Relaxed surfaces of Mn13Ge2 (P-1)

Miller indices refer to the conventional cell with roughly a = 5.6 Å, b = 5.8 Å, c = 6.7 Å, alpha = 114.0°, beta = 114.2°, gamma = 91.5°. A slab's termination, or an adsorbate's site, needn't be the most stable one. Unless it was free, the lattice is the bulk crystal's, which may come from another functional.

A (001) slab with H added as an adsorbate (4 Ge, 1 H and 26 Mn atoms, net moment 2.9 μB), relaxed in RPBE with the first 20 atoms held:
31
Lattice="5.6553 0 0 -0.2127 5.9471 0 0 0 23.6017" pbc="T T F"
Ge 0.978 2.481 5.825
Mn 4.424 3.739 5.831
Mn 3.276 1.403 6.048
Mn 2.119 4.762 6.004
Mn 5.62 0.112 6.082
Mn 1.644 0.754 7.782
Mn 5.04 1.927 7.78
Mn 2.67 3.082 7.762
Mn 0.424 4.269 7.804
Mn 3.714 5.492 7.788
Mn 0.031 0.169 9.593
Mn 3.271 1.331 9.562
Ge 4.389 3.651 9.6
Mn 2.042 4.871 9.562
Mn 1.091 2.557 9.675
Mn 1.551 0.791 11.427
Mn 5.026 2.017 11.54
Mn 2.611 3.178 11.509
Mn 0.387 4.423 11.54
Ge 3.695 5.644 11.502
Mn 3.246 1.422 13.331
Mn 1.019 2.604 13.316
Mn 4.357 3.805 13.312
Mn 2.016 5.027 13.283
Mn 5.612 0.257 13.357
Mn 4.962 1.962 15.015
Mn 2.707 3.211 15.117
Mn 0.423 4.495 15.056
Ge 1.629 0.905 15.26
Mn 3.636 5.511 15.329
H 3.157 4.224 16.467

A (001) slab with H added as an adsorbate (4 Ge, 1 H and 26 Mn atoms, net moment 3.4 μB), relaxed in RPBE with the first 20 atoms held:
31
Lattice="5.6553 0 0 -0.2127 5.9471 0 0 0 23.6017" pbc="T T F"
Ge 0.978 2.481 5.825
Mn 4.424 3.739 5.831
Mn 3.276 1.403 6.048
Mn 2.119 4.762 6.004
Mn 5.62 0.112 6.082
Mn 1.644 0.754 7.782
Mn 5.04 1.927 7.78
Mn 2.67 3.082 7.762
Mn 0.424 4.269 7.804
Mn 3.714 5.492 7.788
Mn 0.031 0.169 9.593
Mn 3.271 1.331 9.562
Ge 4.389 3.651 9.6
Mn 2.042 4.871 9.562
Mn 1.091 2.557 9.675
Mn 1.551 0.791 11.427
Mn 5.026 2.017 11.54
Mn 2.611 3.178 11.509
Mn 0.387 4.423 11.54
Ge 3.695 5.644 11.502
Mn 3.277 1.434 13.329
Mn 0.99 2.592 13.286
Mn 4.374 3.806 13.325
Mn 2.006 5.023 13.287
Mn 5.617 0.259 13.354
Mn 2.599 3.228 15.045
Mn 5.01 1.994 15.067
Ge 1.659 0.873 15.197
Mn 0.367 4.544 15.17
Mn 3.688 5.536 15.289
H 1.544 3.869 16.294

A (001) slab with H added as an adsorbate (4 Ge, 1 H and 26 Mn atoms, net moment 1.9 μB), relaxed in RPBE with the first 20 atoms held:
31
Lattice="5.6553 0 0 -0.2127 5.9471 0 0 0 23.6017" pbc="T T F"
Ge 0.978 2.481 5.825
Mn 4.424 3.739 5.831
Mn 3.276 1.403 6.048
Mn 2.119 4.762 6.004
Mn 5.62 0.112 6.082
Mn 1.644 0.754 7.782
Mn 5.04 1.927 7.78
Mn 2.67 3.082 7.762
Mn 0.424 4.269 7.804
Mn 3.714 5.492 7.788
Mn 0.031 0.169 9.593
Mn 3.271 1.331 9.562
Ge 4.389 3.651 9.6
Mn 2.042 4.871 9.562
Mn 1.091 2.557 9.675
Mn 1.551 0.791 11.427
Mn 5.026 2.017 11.54
Mn 2.611 3.178 11.509
Mn 0.387 4.423 11.54
Ge 3.695 5.644 11.502
Mn 5.613 0.248 13.341
Mn 3.249 1.427 13.319
Mn 1.024 2.601 13.322
Mn 4.365 3.815 13.275
Mn 2.012 5.018 13.333
Mn 5.001 2.035 14.977
Mn 2.819 3.182 15.145
Mn 0.319 4.411 15.125
Ge 1.578 0.854 15.261
Mn 3.677 5.664 15.307
H 4.567 3.416 16.029

A (001) slab (4 Ge and 26 Mn atoms, net moment 4.1 μB), relaxed in RPBE with the first 20 atoms held:
30
Lattice="5.6553 0 0 -0.2127 5.9471 0 0 0 23.6017" pbc="T T F"
Ge 0.978 2.481 5.825
Mn 4.424 3.739 5.831
Mn 3.276 1.403 6.048
Mn 2.119 4.762 6.004
Mn 5.62 0.112 6.082
Mn 1.644 0.754 7.782
Mn 5.04 1.927 7.78
Mn 2.67 3.082 7.762
Mn 0.424 4.269 7.804
Mn 3.714 5.492 7.788
Mn 0.031 0.169 9.593
Mn 3.271 1.331 9.562
Ge 4.389 3.651 9.6
Mn 2.042 4.871 9.562
Mn 1.091 2.557 9.675
Mn 1.551 0.791 11.427
Mn 5.026 2.017 11.54
Mn 2.611 3.178 11.509
Mn 0.387 4.423 11.54
Ge 3.695 5.644 11.502
Mn 5.628 0.265 13.339
Mn 3.256 1.42 13.321
Mn 0.998 2.592 13.318
Mn 4.371 3.802 13.312
Mn 2.005 5.024 13.299
Mn 2.679 3.231 15.021
Mn 5.02 1.943 15.051
Mn 0.31 4.532 15.098
Ge 1.663 0.865 15.277
Mn 3.661 5.555 15.271

A (001) slab with H added as an adsorbate (8 Ge, 1 H and 52 Mn atoms, net moment 6.1 μB), relaxed in RPBE with the first 30 atoms held:
61
Lattice="5.4426 5.9471 0 -5.8679 5.9471 0 0 0 23.6017" pbc="T T F"
Ge 0.978 2.481 5.826
Mn -1.232 3.739 5.831
Ge 0.765 8.428 5.826
Mn -1.445 9.686 5.831
Mn -3.537 4.762 6.004
Mn 2.118 4.762 6.004
Mn -2.592 7.35 6.048
Mn 3.064 7.35 6.048
Mn -0.036 0.112 6.082
Mn -0.248 6.059 6.082
Mn -0.615 1.927 7.78
Mn -2.986 3.082 7.762
Mn 2.67 3.082 7.762
Mn 0.424 4.269 7.804
Mn -1.942 5.492 7.788
Mn 3.714 5.492 7.788
Mn -4.223 6.701 7.782
Mn 1.432 6.701 7.782
Mn -0.828 7.874 7.78
Mn 0.211 10.216 7.804
Mn 0.031 0.169 9.593
Ge -1.266 3.651 9.6
Mn -3.614 4.871 9.562
Mn 2.042 4.871 9.562
Mn -0.182 6.117 9.593
Mn -2.597 7.278 9.562
Mn 3.058 7.278 9.562
Ge -1.479 9.598 9.6
Mn 1.091 2.557 9.675
Mn 0.878 8.505 9.675
Mn -4.314 6.738 11.416
Mn 1.319 6.732 11.448
Mn -0.643 1.996 11.518
Mn -3.05 3.175 11.492
Mn 2.62 3.183 11.515
Mn 0.392 4.422 11.541
Ge 3.66 5.622 11.513
Ge -1.945 5.67 11.486
Mn 0.174 10.372 11.54
Mn -0.831 7.975 11.564
Mn -1.314 3.813 13.245
Mn -0.023 0.25 13.299
Mn 0.965 2.606 13.281
Mn -3.633 5.033 13.257
Mn -2.643 7.4 13.312
Mn 3.056 7.356 13.32
Mn 1.987 5.013 13.36
Mn -0.269 6.203 13.378
Mn 0.839 8.54 13.361
Mn -1.477 9.756 13.352
Mn -0.671 2.012 14.956
Mn 2.641 3.263 15.023
Mn 0.272 10.416 15.042
Mn -2.796 3.187 15.148
Mn -0.834 7.899 15.066
Mn 0.136 4.47 15.181
Mn 3.79 5.587 15.305
Mn -2.112 5.651 15.26
Ge 1.462 6.748 15.27
Ge -4.314 6.867 15.269
H -1.098 3.317 16.078

A (001) slab with H added as an adsorbate (8 Ge, 1 H and 52 Mn atoms, net moment 7.3 μB), relaxed in RPBE with the first 30 atoms held:
61
Lattice="5.4426 5.9471 0 -5.8679 5.9471 0 0 0 23.6017" pbc="T T F"
Ge 0.978 2.481 5.826
Mn -1.232 3.739 5.831
Ge 0.765 8.428 5.826
Mn -1.445 9.686 5.831
Mn -3.537 4.762 6.004
Mn 2.118 4.762 6.004
Mn -2.592 7.35 6.048
Mn 3.064 7.35 6.048
Mn -0.036 0.112 6.082
Mn -0.248 6.059 6.082
Mn -0.615 1.927 7.78
Mn -2.986 3.082 7.762
Mn 2.67 3.082 7.762
Mn 0.424 4.269 7.804
Mn -1.942 5.492 7.788
Mn 3.714 5.492 7.788
Mn -4.223 6.701 7.782
Mn 1.432 6.701 7.782
Mn -0.828 7.874 7.78
Mn 0.211 10.216 7.804
Mn 0.031 0.169 9.593
Ge -1.266 3.651 9.6
Mn -3.614 4.871 9.562
Mn 2.042 4.871 9.562
Mn -0.182 6.117 9.593
Mn -2.597 7.278 9.562
Mn 3.058 7.278 9.562
Ge -1.479 9.598 9.6
Mn 1.091 2.557 9.675
Mn 0.878 8.505 9.675
Mn -4.328 6.734 11.429
Mn 1.338 6.742 11.423
Mn -3.039 3.173 11.519
Mn 2.61 3.177 11.494
Mn 0.385 4.418 11.539
Ge -1.971 5.639 11.503
Ge 3.706 5.661 11.491
Mn -0.85 7.962 11.539
Mn 0.174 10.372 11.55
Mn -0.625 2.019 11.553
Mn 1.038 2.582 13.332
Mn -1.27 3.791 13.327
Mn -3.641 5.029 13.321
Mn 2.014 5.024 13.26
Mn -0.243 6.208 13.321
Mn -2.616 7.375 13.315
Mn 3.04 7.357 13.345
Mn 0.768 8.559 13.305
Mn -1.527 9.766 13.3
Mn -0.039 0.264 13.365
Mn -2.991 3.227 15.013
Mn 0.441 4.468 15.03
Mn -0.916 7.932 14.986
Mn -0.622 1.918 15.08
Mn 2.72 3.218 15.13
Mn 0.074 10.51 15.109
Mn -1.926 5.537 15.288
Mn 3.568 5.54 15.306
Ge -4.163 6.818 15.288
Ge 1.375 6.841 15.252
H 3.198 4.26 16.462

A (001) slab with S added as an adsorbate (8 Ge, 52 Mn and 1 S atoms, net moment 6.5 μB), relaxed in RPBE with the first 30 atoms held:
61
Lattice="5.4426 5.9471 0 -5.8679 5.9471 0 0 0 23.6017" pbc="T T F"
Ge 0.978 2.481 5.826
Mn -1.232 3.739 5.831
Ge 0.765 8.428 5.826
Mn -1.445 9.686 5.831
Mn -3.537 4.762 6.004
Mn 2.118 4.762 6.004
Mn -2.592 7.35 6.048
Mn 3.064 7.35 6.048
Mn -0.036 0.112 6.082
Mn -0.248 6.059 6.082
Mn -0.615 1.927 7.78
Mn -2.986 3.082 7.762
Mn 2.67 3.082 7.762
Mn 0.424 4.269 7.804
Mn -1.942 5.492 7.788
Mn 3.714 5.492 7.788
Mn -4.223 6.701 7.782
Mn 1.432 6.701 7.782
Mn -0.828 7.874 7.78
Mn 0.211 10.216 7.804
Mn 0.031 0.169 9.593
Ge -1.266 3.651 9.6
Mn -3.614 4.871 9.562
Mn 2.042 4.871 9.562
Mn -0.182 6.117 9.593
Mn -2.597 7.278 9.562
Mn 3.058 7.278 9.562
Ge -1.479 9.598 9.6
Mn 1.091 2.557 9.675
Mn 0.878 8.505 9.675
Mn -4.337 6.742 11.442
Mn 1.334 6.734 11.427
Mn -0.634 2.008 11.528
Mn -3.048 3.181 11.489
Mn 2.615 3.166 11.521
Mn 0.396 4.424 11.535
Ge 3.687 5.632 11.506
Ge -1.969 5.665 11.492
Mn -0.847 7.968 11.55
Mn 0.176 10.369 11.554
Mn -1.299 3.824 13.247
Mn -0.036 0.27 13.331
Mn 0.973 2.62 13.318
Mn -3.635 5.011 13.301
Mn 2.012 5.024 13.314
Mn -0.257 6.205 13.341
Mn 3.061 7.386 13.305
Mn 0.808 8.525 13.315
Mn -1.492 9.743 13.33
Mn -2.624 7.356 13.356
Mn 2.683 3.24 15.044
Mn -0.835 7.873 15.046
Mn 0.206 10.407 15.035
Mn -0.687 2.06 15.093
Mn -2.903 3.16 15.063
Mn 0.286 4.529 15.087
Ge -4.297 6.839 15.241
Ge 1.467 6.778 15.238
Mn -2.059 5.582 15.337
Mn 3.754 5.605 15.269
S -1.326 3.781 16.67

A (001) slab (8 Ge and 52 Mn atoms, net moment 7.2 μB), relaxed in RPBE with the first 30 atoms held:
60
Lattice="5.4426 5.9471 0 -5.8679 5.9471 0 0 0 23.6017" pbc="T T F"
Ge 0.978 2.481 5.826
Mn -1.232 3.739 5.831
Ge 0.765 8.428 5.826
Mn -1.445 9.686 5.831
Mn -3.537 4.762 6.004
Mn 2.118 4.762 6.004
Mn -2.592 7.35 6.048
Mn 3.064 7.35 6.048
Mn -0.036 0.112 6.082
Mn -0.248 6.059 6.082
Mn -0.615 1.927 7.78
Mn -2.986 3.082 7.762
Mn 2.67 3.082 7.762
Mn 0.424 4.269 7.804
Mn -1.942 5.492 7.788
Mn 3.714 5.492 7.788
Mn -4.223 6.701 7.782
Mn 1.432 6.701 7.782
Mn -0.828 7.874 7.78
Mn 0.211 10.216 7.804
Mn 0.031 0.169 9.593
Ge -1.266 3.651 9.6
Mn -3.614 4.871 9.562
Mn 2.042 4.871 9.562
Mn -0.182 6.117 9.593
Mn -2.597 7.278 9.562
Mn 3.058 7.278 9.562
Ge -1.479 9.598 9.6
Mn 1.091 2.557 9.675
Mn 0.878 8.505 9.675
Mn -4.322 6.738 11.423
Mn 1.331 6.731 11.429
Mn -0.636 2.014 11.535
Mn -3.045 3.177 11.498
Mn 2.615 3.176 11.516
Mn 0.387 4.423 11.548
Ge 3.684 5.633 11.503
Ge -1.953 5.658 11.492
Mn -0.841 7.963 11.548
Mn 0.17 10.362 11.534
Mn -0.027 0.262 13.318
Mn 0.978 2.607 13.313
Mn -1.313 3.822 13.307
Mn -3.648 5.025 13.262
Mn 2.01 5.025 13.33
Mn -2.63 7.366 13.332
Mn 3.044 7.363 13.31
Mn 0.814 8.524 13.323
Mn -1.485 9.738 13.327
Mn -0.249 6.213 13.355
Mn -0.712 2.004 14.973
Mn 2.664 3.233 15.017
Mn 0.228 10.405 15.021
Mn -2.944 3.209 15.108
Mn 0.254 4.558 15.13
Mn -0.833 7.867 15.074
Mn -2.081 5.567 15.275
Mn 3.758 5.55 15.285
Ge -4.289 6.831 15.272
Ge 1.493 6.796 15.286

A (001) slab with O added as an adsorbate (4 Ge, 26 Mn and 1 O atoms, net moment 2 μB), relaxed in RPBE with the first 20 atoms held:
31
Lattice="5.6553 0 0 -0.2127 5.9471 0 0 0 23.6017" pbc="T T F"
Ge 0.978 2.481 5.825
Mn 4.424 3.739 5.831
Mn 3.276 1.403 6.048
Mn 2.119 4.762 6.004
Mn 5.62 0.112 6.082
Mn 1.644 0.754 7.782
Mn 5.04 1.927 7.78
Mn 2.67 3.082 7.762
Mn 0.424 4.269 7.804
Mn 3.714 5.492 7.788
Mn 0.031 0.169 9.593
Mn 3.271 1.331 9.562
Ge 4.389 3.651 9.6
Mn 2.042 4.871 9.562
Mn 1.091 2.557 9.675
Mn 1.551 0.791 11.427
Mn 5.026 2.017 11.54
Mn 2.611 3.178 11.509
Mn 0.387 4.423 11.54
Ge 3.695 5.644 11.502
Mn 4.363 3.807 13.198
Mn 1.011 2.604 13.326
Mn 2.024 5.014 13.334
Mn 5.625 0.274 13.353
Mn 3.256 1.406 13.364
Mn 4.97 2.048 15.118
Mn 2.764 3.17 15.114
Mn 0.376 4.456 15.08
Ge 1.61 0.862 15.258
Mn 3.725 5.549 15.344
O 4.348 3.799 16.112

A (001) slab with CO added as an adsorbate (1 C, 4 Ge, 26 Mn and 1 O atoms, net moment 2.3 μB), relaxed in RPBE with the first 20 atoms held:
32
Lattice="5.6553 0 0 -0.2127 5.9471 0 0 0 23.6017" pbc="T T F"
Ge 0.978 2.481 5.825
Mn 4.424 3.739 5.831
Mn 3.276 1.403 6.048
Mn 2.119 4.762 6.004
Mn 5.62 0.112 6.082
Mn 1.644 0.754 7.782
Mn 5.04 1.927 7.78
Mn 2.67 3.082 7.762
Mn 0.424 4.269 7.804
Mn 3.714 5.492 7.788
Mn 0.031 0.169 9.593
Mn 3.271 1.331 9.562
Ge 4.389 3.651 9.6
Mn 2.042 4.871 9.562
Mn 1.091 2.557 9.675
Mn 1.551 0.791 11.427
Mn 5.026 2.017 11.54
Mn 2.611 3.178 11.509
Mn 0.387 4.423 11.54
Ge 3.695 5.644 11.502
Mn 3.295 1.436 13.319
Mn 0.974 2.591 13.284
Mn 4.394 3.834 13.306
Mn 2 5.01 13.307
Mn 5.617 0.272 13.365
Mn 2.713 3.167 14.989
Mn 0.462 4.512 15.133
Ge 1.654 0.887 15.216
Mn 5.013 1.984 15.202
Mn 3.687 5.626 15.245
C 4.223 3.853 15.99
O 5.247 3.407 16.7

A (001) slab with CO added as an adsorbate (1 C, 4 Ge, 26 Mn and 1 O atoms, net moment 1.6 μB), relaxed in RPBE with the first 20 atoms held:
32
Lattice="5.6553 0 0 -0.2127 5.9471 0 0 0 23.6017" pbc="T T F"
Ge 0.978 2.481 5.825
Mn 4.424 3.739 5.831
Mn 3.276 1.403 6.048
Mn 2.119 4.762 6.004
Mn 5.62 0.112 6.082
Mn 1.644 0.754 7.782
Mn 5.04 1.927 7.78
Mn 2.67 3.082 7.762
Mn 0.424 4.269 7.804
Mn 3.714 5.492 7.788
Mn 0.031 0.169 9.593
Mn 3.271 1.331 9.562
Ge 4.389 3.651 9.6
Mn 2.042 4.871 9.562
Mn 1.091 2.557 9.675
Mn 1.551 0.791 11.427
Mn 5.026 2.017 11.54
Mn 2.611 3.178 11.509
Mn 0.387 4.423 11.54
Ge 3.695 5.644 11.502
Mn 5.609 0.252 13.329
Mn 3.268 1.441 13.335
Mn 1.017 2.608 13.293
Mn 4.361 3.822 13.32
Mn 2.039 5.022 13.302
Mn 0.42 4.459 15.02
Mn 5.028 2.058 15.068
Mn 2.65 3.132 15.129
Ge 1.584 0.825 15.215
Mn 3.742 5.692 15.329
C 4.466 3.707 15.955
O 3.544 4.188 16.764

A (001) slab with OH added as an adsorbate (4 Ge, 1 H, 26 Mn and 1 O atoms, net moment 2.5 μB), relaxed in RPBE with the first 20 atoms held:
32
Lattice="5.6553 0 0 -0.2127 5.9471 0 0 0 23.6017" pbc="T T F"
Ge 0.978 2.481 5.825
Mn 4.424 3.739 5.831
Mn 3.276 1.403 6.048
Mn 2.119 4.762 6.004
Mn 5.62 0.112 6.082
Mn 1.644 0.754 7.782
Mn 5.04 1.927 7.78
Mn 2.67 3.082 7.762
Mn 0.424 4.269 7.804
Mn 3.714 5.492 7.788
Mn 0.031 0.169 9.593
Mn 3.271 1.331 9.562
Ge 4.389 3.651 9.6
Mn 2.042 4.871 9.562
Mn 1.091 2.557 9.675
Mn 1.551 0.791 11.427
Mn 5.026 2.017 11.54
Mn 2.611 3.178 11.509
Mn 0.387 4.423 11.54
Ge 3.695 5.644 11.502
Mn 4.363 3.811 13.242
Mn 5.63 0.263 13.348
Mn 3.238 1.42 13.328
Mn 1.039 2.617 13.325
Mn 2.008 5.017 13.333
Mn 4.98 1.974 14.96
Mn 0.375 4.471 15.112
Mn 2.752 3.192 15.161
Ge 1.615 0.885 15.292
Mn 3.654 5.614 15.329
O 4.256 4.006 16.491
H 4.219 4.016 17.464

A (001) slab with OH added as an adsorbate (4 Ge, 1 H, 26 Mn and 1 O atoms, net moment 2.7 μB), relaxed in RPBE with the first 20 atoms held:
32
Lattice="5.6553 0 0 -0.2127 5.9471 0 0 0 23.6017" pbc="T T F"
Ge 0.978 2.481 5.825
Mn 4.424 3.739 5.831
Mn 3.276 1.403 6.048
Mn 2.119 4.762 6.004
Mn 5.62 0.112 6.082
Mn 1.644 0.754 7.782
Mn 5.04 1.927 7.78
Mn 2.67 3.082 7.762
Mn 0.424 4.269 7.804
Mn 3.714 5.492 7.788
Mn 0.031 0.169 9.593
Mn 3.271 1.331 9.562
Ge 4.389 3.651 9.6
Mn 2.042 4.871 9.562
Mn 1.091 2.557 9.675
Mn 1.551 0.791 11.427
Mn 5.026 2.017 11.54
Mn 2.611 3.178 11.509
Mn 0.387 4.423 11.54
Ge 3.695 5.644 11.502
Mn 3.238 1.426 13.338
Mn 1.027 2.604 13.305
Mn 4.339 3.803 13.313
Mn 2.036 5.033 13.309
Mn 5.607 0.258 13.35
Mn 4.949 1.974 14.972
Mn 0.405 4.472 14.983
Ge 1.607 0.892 15.237
Mn 2.691 3.21 15.204
Mn 3.696 5.56 15.407
O 3.116 4.256 16.843
H 3.792 3.872 17.426

A (001) slab with N added as an adsorbate (4 Ge, 26 Mn and 1 N atoms, net moment 2.1 μB), relaxed in RPBE with the first 20 atoms held:
31
Lattice="5.6553 0 0 -0.2127 5.9471 0 0 0 23.6017" pbc="T T F"
Ge 0.978 2.481 5.825
Mn 4.424 3.739 5.831
Mn 3.276 1.403 6.048
Mn 2.119 4.762 6.004
Mn 5.62 0.112 6.082
Mn 1.644 0.754 7.782
Mn 5.04 1.927 7.78
Mn 2.67 3.082 7.762
Mn 0.424 4.269 7.804
Mn 3.714 5.492 7.788
Mn 0.031 0.169 9.593
Mn 3.271 1.331 9.562
Ge 4.389 3.651 9.6
Mn 2.042 4.871 9.562
Mn 1.091 2.557 9.675
Mn 1.551 0.791 11.427
Mn 5.026 2.017 11.54
Mn 2.611 3.178 11.509
Mn 0.387 4.423 11.54
Ge 3.695 5.644 11.502
Mn 5.613 0.262 13.332
Mn 3.254 1.43 13.309
Mn 1 2.625 13.277
Mn 4.361 3.821 13.33
Mn 2.015 5.009 13.269
Mn 5.008 2.044 15.061
Mn 2.641 3.099 15.114
Mn 0.501 4.492 15.099
Ge 1.585 0.864 15.234
Mn 3.627 5.623 15.25
N 4.372 3.866 15.421

A (001) slab with N added as an adsorbate (8 Ge, 52 Mn and 1 N atoms, net moment 6.4 μB), relaxed in RPBE with the first 30 atoms held:
61
Lattice="5.4426 5.9471 0 -5.8679 5.9471 0 0 0 23.6017" pbc="T T F"
Ge 0.978 2.481 5.826
Mn -1.232 3.739 5.831
Ge 0.765 8.428 5.826
Mn -1.445 9.686 5.831
Mn -3.537 4.762 6.004
Mn 2.118 4.762 6.004
Mn -2.592 7.35 6.048
Mn 3.064 7.35 6.048
Mn -0.036 0.112 6.082
Mn -0.248 6.059 6.082
Mn -0.615 1.927 7.78
Mn -2.986 3.082 7.762
Mn 2.67 3.082 7.762
Mn 0.424 4.269 7.804
Mn -1.942 5.492 7.788
Mn 3.714 5.492 7.788
Mn -4.223 6.701 7.782
Mn 1.432 6.701 7.782
Mn -0.828 7.874 7.78
Mn 0.211 10.216 7.804
Mn 0.031 0.169 9.593
Ge -1.266 3.651 9.6
Mn -3.614 4.871 9.562
Mn 2.042 4.871 9.562
Mn -0.182 6.117 9.593
Mn -2.597 7.278 9.562
Mn 3.058 7.278 9.562
Ge -1.479 9.598 9.6
Mn 1.091 2.557 9.675
Mn 0.878 8.505 9.675
Mn -4.313 6.73 11.415
Mn 1.33 6.737 11.433
Mn -0.641 2.005 11.539
Mn -3.034 3.169 11.519
Mn 2.618 3.186 11.511
Mn 0.376 4.413 11.53
Ge -1.961 5.64 11.49
Ge 3.691 5.639 11.499
Mn -0.851 7.974 11.552
Mn 0.169 10.368 11.564
Mn -0.018 0.259 13.339
Mn 1.014 2.582 13.271
Mn -1.261 3.793 13.328
Mn -3.607 5.021 13.3
Mn 1.99 5.009 13.276
Mn -0.264 6.216 13.315
Mn -2.61 7.379 13.304
Mn 3.035 7.36 13.326
Mn 0.766 8.574 13.313
Mn -1.529 9.782 13.342
Mn -2.936 3.201 15.018
Mn 0.44 4.456 15.011
Mn -0.934 8.004 15.047
Mn -0.575 1.914 15.084
Mn 2.598 3.099 15.109
Ge 1.323 6.849 15.243
Mn 0.186 10.515 15.159
Mn -1.878 5.561 15.285
Mn 3.536 5.622 15.254
Ge -4.15 6.768 15.285
N -1.577 9.827 15.443

A (001) slab with O added as an adsorbate (8 Ge, 52 Mn and 1 O atoms, net moment 6.3 μB), relaxed in RPBE with the first 30 atoms held:
61
Lattice="5.4426 5.9471 0 -5.8679 5.9471 0 0 0 23.6017" pbc="T T F"
Ge 0.978 2.481 5.826
Mn -1.232 3.739 5.831
Ge 0.765 8.428 5.826
Mn -1.445 9.686 5.831
Mn -3.537 4.762 6.004
Mn 2.118 4.762 6.004
Mn -2.592 7.35 6.048
Mn 3.064 7.35 6.048
Mn -0.036 0.112 6.082
Mn -0.248 6.059 6.082
Mn -0.615 1.927 7.78
Mn -2.986 3.082 7.762
Mn 2.67 3.082 7.762
Mn 0.424 4.269 7.804
Mn -1.942 5.492 7.788
Mn 3.714 5.492 7.788
Mn -4.223 6.701 7.782
Mn 1.432 6.701 7.782
Mn -0.828 7.874 7.78
Mn 0.211 10.216 7.804
Mn 0.031 0.169 9.593
Ge -1.266 3.651 9.6
Mn -3.614 4.871 9.562
Mn 2.042 4.871 9.562
Mn -0.182 6.117 9.593
Mn -2.597 7.278 9.562
Mn 3.058 7.278 9.562
Ge -1.479 9.598 9.6
Mn 1.091 2.557 9.675
Mn 0.878 8.505 9.675
Mn -4.317 6.733 11.429
Mn 1.318 6.745 11.446
Mn -3.038 3.168 11.525
Mn 2.591 3.176 11.48
Ge -1.969 5.628 11.513
Ge 3.685 5.677 11.484
Mn -0.849 7.951 11.524
Mn 0.201 10.376 11.53
Mn -0.631 2.023 11.552
Mn 0.386 4.422 11.553
Mn -1.517 9.765 13.159
Mn -0.038 0.267 13.348
Mn 1.023 2.572 13.322
Mn -1.273 3.79 13.344
Mn -3.635 5.026 13.344
Mn 2.015 5.013 13.292
Mn -0.242 6.22 13.34
Mn -2.599 7.373 13.314
Mn 0.761 8.569 13.325
Mn 3.026 7.354 13.375
Mn -2.988 3.255 15.044
Mn 0.455 4.448 15.031
Mn -0.619 1.917 15.072
Mn 2.777 3.152 15.07
Mn -0.915 8.035 15.085
Mn 0.028 10.485 15.095
Mn 3.585 5.535 15.338
Mn -1.856 5.6 15.279
Ge -4.17 6.773 15.269
Ge 1.354 6.844 15.271
O -1.568 9.771 16.128
